Relaxed surfaces of NbP2 (C2/m)

Miller indices refer to the conventional cell with roughly a = 8.9 Å, b = 3.3 Å, c = 7.5 Å, beta = 119.1°. A slab's termination, or an adsorbate's site, needn't be the most stable one. Unless it was free, the lattice is the bulk crystal's, which may come from another functional.

A (20-1) slab (4 Nb and 8 P atoms), relaxed in RPBE:
12
Lattice="3.3026 0 0 1.6513 6.7002 0 0 0 21.8157" pbc="T T F"
P 3.302 1.025 7.386
P 1.65 3.993 7.737
Nb 3.302 5.885 8.175
Nb 1.651 1.906 9.233
P 3.303 3.857 9.718
P 3.302 0.006 9.996
P 1.652 1.553 11.819
P 3.303 4.402 12.098
Nb 1.652 6.353 12.583
Nb 3.303 2.374 13.641
P 1.652 4.267 14.078
P 1.651 0.534 14.43

A (20-1) slab with H added as an adsorbate (1 H, 8 Nb and 16 P atoms), relaxed in RPBE with the first 12 atoms held:
25
Lattice="6.6052 0 0 1.6513 6.7002 0 0 0 21.8157" pbc="T T F"
P 3.302 1.025 6.136
P 6.605 1.025 6.136
P 1.65 3.993 6.487
P 4.953 3.993 6.487
Nb 3.302 5.885 6.925
Nb 6.605 5.885 6.925
Nb 1.651 1.906 7.983
Nb 4.953 1.906 7.983
P 3.303 3.857 8.468
P 6.605 3.857 8.468
P 3.302 0.006 8.746
P 6.605 0.006 8.746
P 4.955 1.557 10.55
P 1.65 1.541 10.551
P 3.297 4.397 10.808
P 6.612 4.397 10.783
Nb 1.663 6.338 11.331
Nb 4.942 6.328 11.333
Nb 3.281 2.37 12.367
Nb 6.627 2.382 12.364
P 1.66 4.245 12.826
P 4.941 4.243 12.818
P 4.955 0.514 13.124
P 1.647 0.534 13.222
H 6.614 6.63 14.43

A (10-1) slab (6 Nb and 12 P atoms), relaxed in RPBE:
18
Lattice="3.3026 0 0 0 8.4722 0 0 0 24.5468" pbc="T T F"
P 0 2.447 7.47
P 0 6.043 8.082
Nb 1.651 4.208 8.534
Nb 1.651 1.269 9.072
P 0 7.762 9.429
P 0 2.977 10.187
P 1.651 5.213 10.923
P 1.651 0.489 11.521
Nb 0 7.01 11.934
Nb 0 4.04 12.613
P 1.651 2.089 13.025
P 1.651 5.837 13.623
P 0 8.073 14.36
P 0 3.288 15.118
Nb 1.651 1.309 15.475
Nb 1.651 6.842 16.013
P 0 5.007 16.464
P 0 0.13 17.076

A (10-1) slab with H added as an adsorbate (1 H, 12 Nb and 24 P atoms), relaxed in RPBE with the first 18 atoms held:
37
Lattice="6.6052 0 0 0 8.4722 0 0 0 24.5468" pbc="T T F"
P 0 2.447 6.22
P 3.303 2.447 6.22
P 0 6.043 6.832
P 3.303 6.043 6.832
Nb 1.651 4.208 7.284
Nb 4.954 4.208 7.284
Nb 1.651 1.269 7.822
Nb 4.954 1.269 7.822
P 0 7.762 8.179
P 3.303 7.762 8.179
P 0 2.977 8.937
P 3.303 2.977 8.937
P 1.651 5.213 9.673
P 4.954 5.213 9.673
P 1.651 0.489 10.271
P 4.954 0.489 10.271
Nb 0 7.01 10.684
Nb 3.303 7.01 10.684
Nb 3.303 4.042 11.368
Nb 0 4.05 11.363
P 1.653 2.094 11.772
P 4.952 2.094 11.772
P 1.65 5.836 12.375
P 4.955 5.836 12.375
P 0 8.071 13.113
P 3.303 8.083 13.11
P 0 3.263 13.836
P 3.303 3.307 13.907
Nb 1.651 1.315 14.218
Nb 4.954 1.315 14.218
Nb 1.675 6.859 14.764
Nb 4.93 6.859 14.764
P 0 4.96 15.208
P 3.303 5.025 15.292
P 0 0.121 15.823
P 3.303 0.118 15.815
H 0 4.367 16.508
